Relaxed surfaces of V2SnBr6 (P312)

Miller indices refer to the conventional cell with roughly a = 7.2 Å, c = 6.3 Å. A slab's termination, or an adsorbate's site, needn't be the most stable one. Unless it was free, the lattice is the bulk crystal's, which may come from another functional.

A (2-1-12) slab (36 Br, 6 Sn and 12 V atoms), relaxed in r2SCAN+rVV10:
54
Lattice="9.3359 0 0 0 11.9174 0 0 0 27.2598" pbc="T T F"
Br 7.396 5.33 6.251
Br 2.086 2.166 7.175
Br 2.944 5.921 7.264
Br 2.58 10.445 7.468
V 5.465 5.852 7.65
V 0.684 0.179 8.122
Sn 0.503 4.175 8.059
Br 8.285 10.25 8.42
Br 8.084 1.9 8.487
Br 5.28 7.741 9.345
Br 5.247 4.063 9.41
V 3.432 5.917 9.866
Br 5.317 0.151 10.12
Sn 3.212 9.913 10.074
Br 1.361 7.526 10.168
V 7.951 0.008 10.335
Br 1.259 0.153 10.635
Br 1.783 3.932 10.568
Br 7.988 5.895 11.964
Br 7.551 9.986 12.073
V 1.276 5.906 12.23
Br 7.768 1.692 12.348
Br 3.875 6.192 12.444
Sn 5.869 3.919 12.455
V 5.785 11.882 12.695
Br 3.951 1.791 13.201
Br 3.948 10.098 13.166
Br 1.015 4.14 14.102
Br 1.007 7.752 14.064
V 8.512 5.922 14.571
Br 1.085 0.231 14.823
Sn 8.425 9.876 14.815
Br 6.527 7.648 14.919
V 3.684 11.865 15.037
Br 6.748 4.026 15.197
Br 6.308 11.857 15.302
Br 3.702 6.111 16.633
Br 3.178 9.89 16.698
V 6.347 5.966 16.933
Br 3.599 1.567 17.099
Br 8.98 6.11 17.147
Sn 1.748 3.955 17.195
V 1.529 11.876 17.4
Br 9.016 1.782 17.919
Br 9.049 10.023 17.86
Br 6.013 4.29 18.847
Br 6.212 7.858 18.781
V 4.277 6.136 19.145
Sn 4.455 10.132 19.209
V 8.831 11.814 19.617
Br 2.383 4.485 19.801
Br 2.016 11.881 20.003
Br 2.873 8.122 20.09
Br 6.895 11.304 21.012

A (11-22) slab (36 Br, 6 Sn and 12 V atoms), relaxed in r2SCAN+rVV10:
54
Lattice="9.3343 0 0 0 11.9174 0 0 0 30.1003" pbc="T T F"
Br 3.96 1.952 7.363
Br 7.305 4.062 8.566
Br 6.774 0.127 8.875
Sn 4.469 4.045 9.057
V 4.253 0.227 9.275
Br 1.672 11.843 9.392
V 9.086 5.543 9.522
Br 1.507 7.4 9.512
Br 1.502 3.827 9.995
Br 4.589 10.162 10.94
Br 4.516 2.071 11.075
V 6.364 0.148 11.4
Sn 1.686 10.008 11.429
Br 4.392 5.933 11.508
V 1.782 5.862 11.68
Br 8.241 1.904 11.899
Br 8.446 6.138 11.865
Br 8.09 10.164 11.877
Br 1.784 0.173 13.443
Br 2.093 4.06 13.591
Br 2.025 7.662 13.566
V 8.482 0.047 13.744
Br 5.852 0.15 13.994
Sn 8.498 3.994 14.017
V 3.87 5.92 14.062
Br 5.815 7.674 14.317
Br 5.612 4.046 14.639
Br 8.907 10.005 15.463
Br 8.705 1.716 15.785
V 1.315 11.879 16.04
Br 8.668 6.107 16.108
Sn 6.022 9.953 16.084
V 6.038 6.005 16.358
Br 3.16 1.703 16.537
Br 3.092 10.018 16.511
Br 3.401 6.131 16.66
Br 6.073 0.179 18.238
Br 6.429 4.205 18.225
Br 6.279 7.863 18.202
V 3.403 11.819 18.423
Br 0.793 11.89 18.594
Sn 3.499 4.049 18.673
V 8.155 6.106 18.701
Br 0.668 8.03 19.028
Br 0.596 4.203 19.162
Br 3.683 9.785 20.107
Br 3.678 1.44 20.59
V 5.433 11.5 20.58
Br 3.512 5.884 20.709
V 0.931 6.186 20.827
Sn 0.715 10.003 21.046
Br 7.744 6.085 21.226
Br 7.213 10.019 21.536
Br 1.224 7.91 22.74

A (2-1-11) slab (48 Br, 8 Sn and 16 V atoms), relaxed in r2SCAN+rVV10 with the first 22 atoms held:
72
Lattice="11.9174 0 0 0 14.3726 0 0 0 26.4788" pbc="T T F"
Br 6.08 0.2 10.962
Br 0.121 7.386 10.962
V 0 5.013 12.06
V 5.959 12.199 12.06
Br 0.121 2.64 13.158
Br 6.08 9.826 13.158
Br 7.717 2.551 13.32
Br 1.758 9.737 13.32
Br 4.079 2.45 13.505
Br 10.038 9.636 13.505
V 5.959 0.596 13.57
Sn 9.932 0.596 13.57
Br 10.038 5.929 13.636
V 0 7.783 13.57
Sn 3.973 7.783 13.57
Br 4.079 13.115 13.636
Br 1.758 5.828 13.821
Br 7.717 13.014 13.821
Br 6.08 5.739 13.983
Br 0.121 12.925 13.983
V 5.959 3.366 15.081
V 0 10.552 15.081
Br 7.933 5.866 7.368
Br 1.974 13.052 7.368
Br 4.365 5.557 7.458
Br 10.324 12.743 7.458
Br 8.329 2.266 7.552
Br 2.37 9.453 7.552
Br 4.667 1.84 7.698
V 6.263 3.879 7.741
Sn 10.258 4.085 7.732
Br 10.626 9.026 7.698
V 0.304 11.065 7.741
Sn 4.299 11.271 7.732
Br 0.16 1.793 7.971
Br 6.119 8.979 7.971
V 6.066 6.586 9.092
V 0.108 13.772 9.092
Br 1.695 4.228 10.255
Br 6.322 4.253 10.279
Br 0.363 11.439 10.279
Br 7.654 11.414 10.255
Sn 4.07 2.304 10.419
Sn 10.029 9.49 10.419
Br 10.007 4.038 10.48
Br 4.049 11.224 10.48
Br 10.115 0.315 10.632
V 0.048 2.201 10.571
Br 4.156 7.502 10.632
V 6.006 9.388 10.571
Br 1.862 0.331 10.822
Br 7.82 7.518 10.822
Br 1.892 0.901 16.005
Br 7.85 8.087 16.005
Br 6.129 0.974 16.156
Br 0.17 8.16 16.156
Br 10.043 0.809 16.532
Sn 10.052 6.021 16.519
Br 4.084 7.995 16.532
Sn 4.094 13.207 16.519
V 6.056 6.162 16.587
V 0.097 13.348 16.587
Br 7.848 4.192 16.749
Br 1.889 11.378 16.749
Br 4.306 4.284 16.818
Br 10.265 11.47 16.818
Br 0.231 4.173 17.016
Br 6.19 11.359 17.016
V 0.193 1.721 17.634
V 6.152 8.907 17.634
Br 6.355 6.874 19.087
Br 0.396 14.061 19.087

A (3-1-22) slab (36 Br, 6 Sn and 12 V atoms), relaxed in r2SCAN+rVV10 with the first 20 atoms held:
54
Lattice="9.3343 0 0 0.8082 15.1172 0 0 0 25.2707" pbc="T T F"
Br 7.026 3.449 10.659
Br 3.881 6.169 10.946
Br 1.5 2.996 11.239
Br 4.354 0.65 11.584
V 1.727 0.406 11.7
V 2.132 7.964 11.7
Br 8.435 0.352 11.966
Br 2.918 12.925 11.975
Sn 9.334 12.527 12.311
Br 9.561 9.577 12.492
Br 6.416 12.297 12.779
Br 4.036 9.124 13.072
Br 6.89 6.778 13.417
V 4.263 6.534 13.533
V 4.667 14.092 13.533
Br 4.645 3.935 13.808
Br 1.636 6.48 13.799
Sn 1.727 3.538 14.144
Br 1.954 0.588 14.325
Br 8.144 3.308 14.612
Br 5.866 12.514 7.029
Br 8.997 9.228 7.277
Br 6.325 5.623 7.616
Br 9.311 3.382 7.811
Br 4.237 2.558 8.005
V 6.791 3.12 8.123
V 7.354 10.897 8.14
Br 7.225 0.536 8.312
Sn 5.219 15.072 8.733
Br 1.406 0.061 9.137
Br 9.179 12.099 9.47
V 8.947 1.849 9.824
V 9.384 9.429 9.82
Br 2.624 9.569 9.761
Br 0.399 6.822 10.085
Br 6.701 9.43 10.096
Sn 6.824 6.371 10.205
Br 5.87 0.117 14.922
Br 9.518 12.888 15.34
V 6.412 5.131 15.353
Br 7.101 9.955 15.444
V 6.855 12.58 15.35
Br 4.243 12.601 15.635
Sn 4.055 9.53 15.822
Br 4.448 6.709 16.184
Br 1.313 9.28 16.699
V 8.861 11.019 16.853
Br 8.186 6.112 16.958
Br 1.652 3.553 17.084
V 8.427 3.579 17.111
Br 5.782 3.507 17.434
Sn 5.732 0.698 17.599
Br 8.361 0.985 17.722
Br 7.184 12.6 17.98

A (21-32) slab (36 Br, 6 Sn and 12 V atoms), relaxed in r2SCAN+rVV10 with the first 21 atoms held:
54
Lattice="9.3359 0 0 -0.8081 15.1162 0 0 0 27.4257" pbc="T T F"
Br 0.202 11.432 11.463
Br 3.297 14.118 11.794
Br 5.678 10.945 12.087
Br 2.875 8.635 12.387
V 5.88 0.814 12.526
V 5.476 8.373 12.526
Br 5.119 5.791 12.779
Br 8.077 8.301 12.814
Sn 7.608 12.935 13.137
Br 7.81 2.444 13.296
Br 1.569 5.13 13.627
Br 3.95 1.957 13.919
Br 0.339 14.763 14.219
V 3.344 6.942 14.359
V 2.94 14.5 14.359
Br 2.583 11.919 14.611
Br 5.541 14.429 14.647
Sn 5.88 3.946 14.97
Br 5.274 8.572 15.128
Br 8.369 11.258 15.459
Br 1.414 8.085 15.752
Br 2.556 2.434 7.325
Br 8.318 1.918 8.121
Br 0.554 13.76 8.207
Br 6.948 11.366 8.671
V 0.818 3.501 8.931
Br 0.125 8.822 9.018
V 0.056 11.413 8.96
Sn 3.242 0.573 9.179
Br 2.541 5.382 9.441
Br 5.791 8.043 10.009
Br 8.263 4.761 10.228
Br 5.423 2.432 10.549
V 8.037 2.174 10.644
V 7.558 9.775 10.643
Br 1.417 1.93 10.905
Br 6.846 14.707 10.977
Sn 0.875 6.765 11.125
V 1.21 5.478 16.207
Br 7.937 5.777 16.161
V 0.803 13.128 16.192
Br 0.806 2.783 16.33
Br 3.797 5.449 16.496
Sn 3.421 10.104 16.603
Br 2.703 14.716 16.954
Br 6.34 2.56 17.423
Br 8.36 14.549 17.593
V 7.963 12.043 17.792
V 8.442 3.944 17.934
Br 5.505 11.781 18.031
Br 1.077 11.627 18.363
Sn 1.685 1.503 18.578
Br 0.966 5.492 18.785
Br 8.826 2.313 19.949

A (10-11) slab (36 Br, 6 Sn and 12 V atoms), relaxed in r2SCAN+rVV10 with the first 18 atoms held:
54
Lattice="9.3359 0 0 4.2639 12.7923 0 0 0 26.8177" pbc="T T F"
Br 1.414 2.82 11.612
Br 8.214 9.216 11.612
Sn 3.344 5.027 12.048
Sn 10.144 11.423 12.048
Br 7.947 0.693 12.561
Br 5.411 7.089 12.561
V 1.212 0.481 12.77
V 8.012 6.877 12.77
Br 3.813 0.495 13.067
Br 10.613 6.891 13.067
Br 7.655 4.477 13.751
Br 5.119 10.873 13.751
Br 4.105 4.086 14.754
Br 10.905 10.482 14.754
V 5.88 6.032 14.936
V 12.68 12.428 14.936
Br 1.01 1.418 15.206
Br 7.81 7.814 15.206
Br 5.655 4.656 7.506
Br 12.455 11.052 7.506
Sn 0.653 0.295 7.853
Sn 7.453 6.692 7.853
Br 3.006 2.485 8.289
Br 9.806 8.881 8.289
Br 8.209 2.159 8.662
V 5.568 2.336 8.668
Br 5.673 8.555 8.662
V 3.032 8.732 8.668
Br 2.62 6.277 9.324
Br 9.42 12.673 9.324
Br 8.355 5.829 10.306
Br 5.819 12.225 10.306
V 3.394 1.373 10.631
V 10.194 7.769 10.631
Br 5.383 3.076 11.07
Br 12.183 9.472 11.07
Br 6.476 1.107 15.944
Br 3.94 7.503 15.944
Sn 8.374 3.299 16.604
Sn 5.839 9.695 16.604
Br 10.406 5.456 16.821
Br 7.87 11.852 16.821
V 3.698 5.17 17.141
V 10.498 11.567 17.141
Br 6.328 5.232 17.399
Br 13.128 11.628 17.399
Br 3.434 2.778 18.099
Br 10.234 9.174 18.099
V 1.716 4.322 19.001
V 8.516 10.718 19.001
Br 9.016 2.809 19.286
Br 6.48 9.205 19.286
Br 3.364 6.136 19.521
Br 10.164 12.532 19.521

A (3-1-22) slab (36 Br, 6 Sn and 12 V atoms), relaxed in r2SCAN+rVV10 with the first 23 atoms held:
54
Lattice="9.3343 0 0 0.8082 15.1172 0 0 0 26.811" pbc="T T F"
Br 2.627 9.639 11.291
V 8.93 1.836 11.407
V 9.334 9.395 11.407
Br 0.382 6.797 11.682
Br 6.707 9.341 11.673
Sn 6.799 6.399 12.019
Br 7.026 3.449 12.199
Br 3.881 6.169 12.486
Br 1.5 2.996 12.779
Br 4.354 0.65 13.124
V 1.727 0.406 13.24
V 2.132 7.964 13.24
Br 8.435 0.352 13.506
Br 2.918 12.925 13.515
Sn 9.334 12.527 13.852
Br 9.561 9.577 14.032
Br 6.416 12.297 14.319
Br 4.036 9.124 14.612
Br 6.89 6.778 14.957
V 4.263 6.534 15.073
V 4.667 14.092 15.073
Br 4.645 3.935 15.348
Br 1.636 6.48 15.339
Br 4.483 14.606 7.382
Br 7.518 12.441 7.611
Br 2.426 11.585 7.958
V 5.008 12.155 7.969
Br 5.444 9.566 8.086
Sn 2.6 9.02 8.546
Br 9.004 9.099 8.841
Br 4.334 3.066 9.281
Br 6.566 5.911 9.313
Br 9.446 3.489 9.489
V 6.893 3.335 9.638
V 7.173 10.87 9.599
Br 7.27 0.737 9.693
Sn 4.318 0.377 9.937
Br 5.24 12.356 10.499
Br 1.386 0.08 10.687
Br 9.112 12.005 11.007
Sn 1.568 3.436 15.532
Br 1.901 0.578 15.889
Br 8.194 3.287 16.476
V 6.415 5.045 16.675
Br 6.382 15.116 16.689
Br 7.077 9.906 16.905
V 6.737 12.588 16.926
Br 9.389 12.956 16.874
Br 4.059 12.453 17.117
Sn 4.071 9.682 17.396
Br 4.636 6.566 17.726
Br 1.313 9.394 18.114
V 8.754 11.055 18.358
Br 7.015 12.415 19.535

A (2-1-11) slab (48 Br, 8 Sn and 16 V atoms), relaxed in r2SCAN+rVV10 with the first 20 atoms held:
72
Lattice="11.9174 0 0 0 14.3726 0 0 0 27.141" pbc="T T F"
V 0 5.013 12.06
V 5.959 12.199 12.06
Br 0.121 2.64 13.158
Br 6.08 9.826 13.158
Br 7.717 2.551 13.32
Br 1.758 9.737 13.32
Br 4.079 2.45 13.505
Br 10.038 9.636 13.505
V 5.959 0.596 13.57
Sn 9.932 0.596 13.57
Br 10.038 5.929 13.636
V 0 7.783 13.57
Sn 3.973 7.783 13.57
Br 4.079 13.115 13.636
Br 1.758 5.828 13.821
Br 7.717 13.014 13.821
Br 6.08 5.739 13.983
Br 0.121 12.925 13.983
V 5.959 3.366 15.081
V 0 10.552 15.081
Br 2.453 9.458 7.511
Br 10.465 12.79 7.467
Br 2.162 13.076 7.468
Br 10.733 9.09 7.674
V 0.421 11.116 7.759
Sn 4.367 11.274 7.767
Br 0.21 1.774 8.039
Br 6.233 8.756 7.995
V 0.198 13.844 9.148
V 6.139 6.602 9.404
Br 6.205 4.177 9.864
Br 7.637 11.375 10.237
Br 0.422 11.44 10.308
Br 10.184 4.139 10.403
Br 1.855 4.24 10.373
Sn 10.133 9.534 10.355
V 0.041 2.27 10.544
Br 4.07 11.171 10.483
Br 4.104 7.489 10.559
V 6.034 9.338 10.578
Br 10.131 0.332 10.683
Sn 3.988 2.342 10.663
Br 6.067 0.189 10.963
Br 1.873 0.352 10.982
Br 0.133 7.432 10.975
Br 7.873 7.496 10.96
Br 1.914 0.884 16.18
Br 6.092 0.947 16.166
Br 7.832 8.027 16.158
Br 0.108 8.189 16.178
Sn 9.946 6.036 16.478
Br 4.172 8.046 16.458
Br 10.063 0.89 16.581
V 5.999 6.109 16.597
V 0.075 13.414 16.563
Br 4.225 4.24 16.738
Br 10.03 11.579 16.661
Br 7.814 4.138 16.768
Br 6.378 11.311 16.831
Sn 4.174 13.218 16.786
Br 1.68 11.377 16.903
Br 0.247 4.202 17.279
V 0.18 1.777 17.737
V 6.156 8.907 17.992
Br 6.169 6.605 19.102
Br 0.274 13.995 19.146
Sn 10.328 11.477 19.377
V 6.379 11.636 19.38
Br 4.776 13.661 19.467
Br 8.413 13.292 19.629
Br 8.121 9.676 19.669
Br 4.507 9.962 19.673

A (30-32) slab (48 Br, 8 Sn and 16 V atoms, net moment 0.6 μB), relaxed in r2SCAN+rVV10 with the first 27 atoms held:
72
Lattice="6.8807 0 0 0.0032 22.3656 0 0 0 28.0388" pbc="T T F"
Br 1.154 3.299 12.039
Br 2.286 14.45 12.059
Br 2.495 7.173 12.342
Br 1.341 10.941 12.334
Br 0.946 18.388 12.322
Br 2.102 22.09 12.355
V 3.44 9.525 13.082
Sn 3.441 16.981 13.083
V 6.882 20.708 13.082
Br 5.724 0.598 13.74
Br 4.596 11.812 13.72
Br 4.384 4.536 14.003
Br 5.54 8.238 14.036
Br 5.937 15.687 14.023
Br 4.782 19.455 14.015
Sn 6.88 3.128 14.763
V 3.44 6.856 14.763
V 6.882 18.039 14.763
Br 2.285 9.111 15.42
Br 1.156 20.326 15.4
Br 2.494 1.835 15.704
Br 1.339 5.602 15.695
Br 0.945 13.049 15.684
Br 2.101 16.752 15.716
V 3.439 4.187 16.444
Sn 3.44 11.642 16.444
V 6.881 15.37 16.444
Br 4.35 15.358 7.296
Br 5.776 4.142 7.396
Sn 6.666 13.493 8.201
V 6.847 6.206 8.339
V 3.201 17.462 8.336
Br 0.621 8.658 8.502
Br 2.24 19.734 8.486
Br 1.166 16.024 8.898
Br 0.886 1.351 8.976
Br 2.05 5.025 8.97
Br 2.419 12.548 8.996
V 6.835 3.696 9.732
V 3.396 14.889 9.729
Sn 3.326 22.277 9.825
Br 4.663 17.15 10.331
Br 5.59 5.913 10.524
Br 4.368 9.892 10.627
Br 4.701 2.357 10.68
Br 5.566 13.613 10.671
Br 5.851 21.031 10.686
V 6.836 1.023 11.421
Sn 0.026 8.408 11.354
V 3.419 12.166 11.438
Br 5.751 17.62 17.078
Br 4.562 6.508 17.158
Br 6.011 10.327 17.201
Br 5.539 2.901 17.371
Br 4.774 14.062 17.371
Br 4.317 21.545 17.403
V 0.028 12.699 18.143
V 3.425 1.509 18.174
Sn 0.111 20.132 18.414
Br 2.288 3.804 18.735
Br 1.042 14.949 18.748
Br 2.135 11.345 19.041
Br 1.108 7.604 19.124
Br 1.36 0.282 19.259
V 6.857 9.973 19.564
Br 2.333 19.059 19.653
Sn 3.497 6.518 19.766
V 3.553 21.308 19.812
Br 5.912 12.167 20.425
Br 4.51 1.189 20.485
Br 4.715 8.857 20.505
Br 5.567 20.049 20.773

A (30-32) slab (48 Br, 8 Sn and 16 V atoms, net moment 0.6 μB), relaxed in r2SCAN+rVV10 with the first 27 atoms held:
72
Lattice="6.8807 0 0 0.0032 22.3656 0 0 0 28.0388" pbc="T T F"
Br 1.154 3.299 12.039
Br 2.286 14.45 12.059
Br 2.495 7.173 12.342
Br 1.341 10.941 12.334
Br 0.946 18.388 12.322
Br 2.102 22.09 12.355
V 3.44 9.525 13.082
Sn 3.441 16.981 13.083
V 6.882 20.708 13.082
Br 5.724 0.598 13.74
Br 4.596 11.812 13.72
Br 4.384 4.536 14.003
Br 5.54 8.238 14.036
Br 5.937 15.687 14.023
Br 4.782 19.455 14.015
Sn 6.88 3.128 14.763
V 3.44 6.856 14.763
V 6.882 18.039 14.763
Br 2.285 9.111 15.42
Br 1.156 20.326 15.4
Br 2.494 1.835 15.704
Br 1.339 5.602 15.695
Br 0.945 13.049 15.684
Br 2.101 16.752 15.716
V 3.439 4.187 16.444
Sn 3.44 11.642 16.444
V 6.881 15.37 16.444
Br 4.339 15.356 7.297
Br 5.779 4.142 7.394
Sn 6.603 13.333 8.181
V 6.853 6.206 8.335
V 3.21 17.46 8.336
Br 0.627 8.659 8.501
Br 2.303 19.762 8.451
Br 1.196 16.068 8.918
Br 0.887 1.351 8.976
Br 2.054 5.024 8.97
Br 2.403 12.549 8.998
V 6.837 3.699 9.73
V 3.387 14.89 9.722
Sn 3.331 22.281 9.823
Br 4.661 17.152 10.339
Br 5.593 5.917 10.519
Br 4.367 9.89 10.627
Br 4.706 2.364 10.682
Br 5.557 13.613 10.663
Br 5.854 21.031 10.686
Sn 0.025 8.421 11.342
V 6.837 1.023 11.419
V 3.419 12.171 11.431
Br 5.75 17.617 17.08
Br 4.561 6.506 17.161
Br 6.012 10.329 17.201
Br 5.533 2.897 17.376
Br 4.777 14.065 17.369
Br 4.307 21.55 17.394
V 0.028 12.699 18.142
V 3.42 1.507 18.173
Sn 0.099 20.129 18.401
Br 2.285 3.797 18.734
Br 1.042 14.948 18.746
Br 2.128 11.345 19.046
Br 1.102 7.603 19.128
Br 1.353 0.281 19.248
V 6.853 9.973 19.565
Br 2.323 19.051 19.626
Sn 3.495 6.522 19.766
V 3.542 21.301 19.802
Br 5.905 12.17 20.42
Br 4.501 1.183 20.479
Br 4.708 8.862 20.505
Br 5.556 20.041 20.763

A (21-31) slab (60 Br, 10 Sn and 20 V atoms), relaxed in r2SCAN+rVV10 with the first 38 atoms held:
90
Lattice="14.3726 0 0 -6.5901 16.9697 0 0 0 26.7073" pbc="T T F"
V 12.129 1.919 11.146
V 1.648 10.404 11.146
Br 6.986 1.711 11.522
Br -3.495 10.195 11.522
Sn 3.295 6.859 11.854
Br 8.628 6.98 11.884
Sn 7.186 15.344 11.854
Br -1.854 15.465 11.884
Br -2.038 6.887 11.975
Br 1.854 15.372 11.975
V 9.36 0.844 12.207
Br 10.175 3.332 12.222
V -1.122 9.329 12.207
Br -0.307 11.816 12.222
Br -0.289 2.976 12.574
Br 3.602 11.46 12.574
Br 11.733 0.147 13.064
Br 1.251 8.632 13.064
V 10.481 8.254 13.267
V 0 16.738 13.267
Br 5.339 8.045 13.643
Br -5.142 16.53 13.643
Sn 12.129 4.709 13.975
Br 3.089 4.83 14.005
Sn 1.648 13.194 13.975
Br 6.98 13.315 14.005
Br 6.796 4.737 14.096
Br -3.685 13.222 14.096
Br 4.636 1.182 14.343
V 7.712 7.179 14.328
Br 8.527 9.666 14.343
V -2.769 15.664 14.328
Br 8.544 0.825 14.695
Br -1.937 9.31 14.695
Br 10.085 6.482 15.185
Br -0.396 14.967 15.185
V 4.943 6.104 15.388
V -5.539 14.588 15.388
Br 3.625 5.933 7.271
Br 7.517 14.417 7.271
Br 1.549 2.814 7.703
Br 5.44 11.298 7.703
Br 5.372 2.824 7.769
Br 9.263 11.309 7.769
Br 6.976 7.584 7.922
Br -3.505 16.069 7.922
V 5.84 5.347 8.152
V -4.641 13.832 8.152
V 3.344 4.048 9.016
V 7.235 12.533 9.016
Br 12.619 3.718 9.383
Br 2.138 12.203 9.383
Sn 4.901 0.493 9.579
Sn 8.792 8.977 9.579
Br 10.239 0.757 9.824
Br -0.243 9.242 9.824
Br 13.992 0.456 9.895
Br 3.511 8.941 9.895
V 0.57 2.912 10.062
V 4.461 11.397 10.062
Br 1.431 5.412 10.196
Br 5.323 13.897 10.196
Br 5.332 5.078 10.591
Br -5.15 13.563 10.591
Br 3.074 2.104 10.9
Br 6.966 10.588 10.9
Sn 6.616 2.533 15.831
Sn -3.865 11.018 15.831
Br -0.184 5.883 15.911
Br 3.707 14.368 15.911
Br 1.145 2.382 16.136
Br 5.036 10.866 16.136
Br 11.634 3.053 16.243
Br 1.153 11.538 16.243
V 2.154 4.912 16.496
V 6.045 13.397 16.496
Br 3.078 7.532 16.606
Br 6.969 16.016 16.606
Br 6.879 7.17 16.791
Br -3.602 15.655 16.791
Br 4.554 4.235 17.231
Br 8.445 12.72 17.231
V -0.598 3.813 17.435
V 3.293 12.298 17.435
Sn 0.901 0.56 18.226
Sn 4.792 9.045 18.226
Br 1.298 4.742 18.915
Br 5.189 13.227 18.915
Br 13.187 1.958 19.197
Br 2.706 10.443 19.197

A (10-12) slab (24 Br, 4 Sn and 8 V atoms, net moment 0.1 μB), relaxed in r2SCAN+rVV10 with the first 15 atoms held:
36
Lattice="6.8807 0 0 0.0011 13.4842 0 0 0 25.7462" pbc="T T F"
Br 4.595 4.615 10.835
Br 5.725 11.34 10.868
V 3.439 2.315 11.423
V 6.88 9.057 11.423
Br 0.944 6.667 11.921
Br 2.495 13.391 11.954
Br 5.539 1.675 12.891
Br 4.78 8.435 12.856
Sn 3.439 5.826 13.281
Br 1.154 9.882 13.622
Br 2.284 3.122 13.656
V 3.439 0.839 14.21
V 6.88 7.581 14.21
Br 5.935 5.173 14.742
Br 4.384 11.933 14.708
Br 3.625 5.572 7.104
Br 4.791 10.851 7.146
Sn 3.446 8.603 7.91
Br 0.976 12.725 8.033
V 6.813 10.534 8.73
V 3.464 3.759 8.771
Br 4.325 1.399 9.079
Br 5.913 8.06 9.115
Br 1.33 3.236 10.012
Br 2.138 9.89 10.074
Sn 0.086 0.526 10.54
Br 2.176 6.98 15.621
Br 1.372 0.346 15.76
Br 4.54 1.789 16.319
Sn 0.175 11.277 16.42
Br 5.824 8.299 16.493
V 0.136 6.047 16.864
V 3.598 12.987 16.924
Br 2.394 10.952 17.986
Br 0.606 4.359 18.446
Br 5.649 12.439 18.419
